Relaxed surfaces of Y2Ni2Se (R-3m)

Miller indices refer to the conventional cell with roughly a = 4.0 Å, c = 22.6 Å. A slab's termination, or an adsorbate's site, needn't be the most stable one. Unless it was free, the lattice is the bulk crystal's, which may come from another functional.

A (0001) slab (8 Ni, 4 Se and 8 Y atoms), relaxed in r2SCAN:
20
Lattice="3.9354 0 0 0 6.8163 0 0 0 30.4106" pbc="T T F"
Se 0 6.747 7.881
Y 1.968 1.013 9.552
Y 0 4.628 9.687
Ni 0 2.254 11.367
Ni 1.968 3.387 11.374
Ni 1.968 5.672 11.448
Ni 0 0.001 11.576
Y 1.968 1.155 13.312
Y 0 4.525 13.311
Se 0 2.272 15.206
Se 1.968 5.68 15.206
Y 0 0.019 17.1
Y 1.968 3.389 17.099
Ni 0 4.543 18.836
Ni 1.968 1.157 19.038
Ni 0 2.29 19.044
Ni 1.968 5.688 18.963
Y 0 6.733 20.725
Y 1.968 3.532 20.859
Se 0 4.614 22.53

A (0001) slab (4 Ni, 2 Se and 4 Y atoms, net moment 0.5 μB), relaxed in r2SCAN with the first 5 atoms held:
10
Lattice="3.9354 0 0 -1.9677 3.4081 0 0 0 28.5014" pbc="T T F"
Y 0 2.272 11.387
Se 0 0 13.296
Y 1.968 1.136 15.205
Ni 0 2.272 17.013
Ni 0 0 17.135
Y 0 2.272 7.865
Ni 0 0 9.452
Ni 1.968 1.136 9.501
Y 1.968 1.136 19.143
Se 0 2.272 20.636

A (01-15) slab (16 Ni, 8 Se and 16 Y atoms), relaxed in r2SCAN:
40
Lattice="3.9354 0 0 0 18.9048 0 0 0 24.3069" pbc="T T F"
Ni 0 4.009 7.827
Ni 1.968 13.461 7.827
Se 0 8.196 7.899
Se 1.968 17.649 7.899
Y 1.968 6.003 8.018
Y 0 15.456 8.018
Y 0 0.956 8.379
Y 1.968 10.408 8.379
Ni 1.968 3.088 8.496
Ni 0 12.54 8.496
Ni 1.968 1.788 10.36
Ni 0 11.24 10.36
Y 0 3.933 10.494
Y 1.968 13.386 10.494
Se 1.968 6.173 10.824
Se 0 15.625 10.824
Y 0 8.383 11.004
Y 1.968 17.836 11.004
Ni 0 1.003 11.189
Ni 1.968 10.456 11.189
Ni 1.968 9.237 13.118
Ni 0 18.689 13.118
Y 1.968 1.857 13.303
Y 0 11.309 13.303
Se 0 4.067 13.483
Se 1.968 13.52 13.483
Y 1.968 6.307 13.812
Y 0 15.759 13.812
Ni 0 8.452 13.947
Ni 1.968 17.905 13.947
Ni 0 7.153 15.811
Ni 1.968 16.605 15.811
Y 1.968 9.284 15.928
Y 0 18.737 15.928
Y 0 4.237 16.289
Y 1.968 13.689 16.289
Se 1.968 2.044 16.408
Se 0 11.496 16.408
Ni 1.968 6.231 16.479
Ni 0 15.684 16.479

A (01-18) slab (20 Ni, 10 Se and 20 Y atoms, net moment 0.9 μB), relaxed in r2SCAN:
50
Lattice="3.9354 0 0 0 23.6373 0 0 0 26.1936" pbc="T T F"
Se 1.968 4.351 7.739
Y 0 6.149 8.468
Y 0 18.123 8.467
Ni 0 21.067 8.608
Ni 0 9.208 8.698
Ni 1.968 19.976 8.988
Ni 1.968 8.22 9.231
Y 1.968 11.061 9.344
Y 1.968 22.933 9.257
Se 0 13.201 9.692
Se 0 1.335 9.765
Y 1.968 3.471 10.448
Ni 1.968 18.142 10.41
Y 1.968 15.238 10.559
Ni 1.968 6.474 10.713
Ni 0 17.207 11.132
Y 0 20.26 11.164
Ni 0 5.484 11.282
Y 0 8.499 11.29
Se 1.968 22.342 12.002
Se 1.968 10.617 12.138
Y 0 0.846 12.72
Ni 0 15.6 12.747
Ni 0 3.782 12.777
Y 0 12.725 12.787
Ni 1.968 2.845 13.416
Ni 1.968 14.664 13.447
Y 1.968 17.54 13.406
Y 1.968 5.781 13.474
Se 0 19.648 14.056
Se 0 7.922 14.192
Ni 1.968 1.143 14.912
Y 1.968 21.766 14.904
Y 1.968 10.005 15.029
Ni 1.968 13.058 15.061
Ni 0 0.153 15.481
Y 0 15.027 15.634
Y 0 3.156 15.745
Ni 0 12.123 15.784
Se 1.968 5.292 16.429
Se 1.968 17.064 16.502
Y 0 19.203 16.85
Y 0 7.331 16.937
Ni 0 22.044 16.962
Ni 0 10.288 17.205
Ni 1.968 21.056 17.495
Ni 1.968 9.198 17.586
Y 1.968 0.478 17.726
Y 1.968 12.141 17.726
Se 0 2.276 18.455

A (0 1 -1 11) slab (24 Ni, 12 Se and 24 Y atoms), relaxed in r2SCAN:
60
Lattice="3.9354 0 0 0 29.2058 0 0 0 25.551" pbc="T T F"
Y 1.968 8 7.861
Y 0 22.603 7.861
Ni 1.968 10.89 8.383
Ni 0 25.493 8.383
Se 1.968 3.171 8.454
Se 0 17.774 8.454
Ni 0 9.771 8.638
Ni 1.968 24.374 8.638
Y 0 12.64 9.3
Y 1.968 27.243 9.3
Y 0 4.844 9.445
Y 1.968 19.446 9.445
Ni 0 7.771 9.795
Ni 1.968 22.374 9.795
Se 1.968 14.578 10.075
Se 0 29.181 10.075
Ni 1.968 6.768 10.417
Ni 0 21.371 10.417
Y 1.968 9.753 10.823
Y 0 24.356 10.823
Y 1.968 1.979 11.046
Y 0 16.582 11.046
Ni 1.968 4.892 11.732
Ni 0 19.495 11.732
Se 0 11.676 11.954
Se 1.968 26.279 11.954
Ni 0 3.857 12.187
Ni 1.968 18.459 12.187
Y 0 6.758 12.632
Y 1.968 21.361 12.632
Y 1.968 13.658 12.919
Y 0 28.261 12.919
Ni 0 1.956 13.364
Ni 1.968 16.559 13.364
Se 1.968 8.74 13.597
Se 0 23.343 13.597
Ni 1.968 0.92 13.819
Ni 0 15.523 13.819
Y 1.968 3.834 14.505
Y 0 18.437 14.505
Y 0 10.663 14.728
Y 1.968 25.266 14.728
Ni 0 13.648 15.134
Ni 1.968 28.251 15.134
Se 0 5.838 15.476
Se 1.968 20.441 15.476
Ni 1.968 12.645 15.756
Ni 0 27.248 15.756
Y 0 0.969 16.106
Y 1.968 15.572 16.106
Y 1.968 7.776 16.251
Y 0 22.379 16.251
Ni 1.968 10.645 16.913
Ni 0 25.248 16.913
Se 1.968 2.642 17.097
Se 0 17.245 17.097
Ni 0 9.526 17.168
Ni 1.968 24.129 17.168
Y 0 12.416 17.69
Y 1.968 27.019 17.69
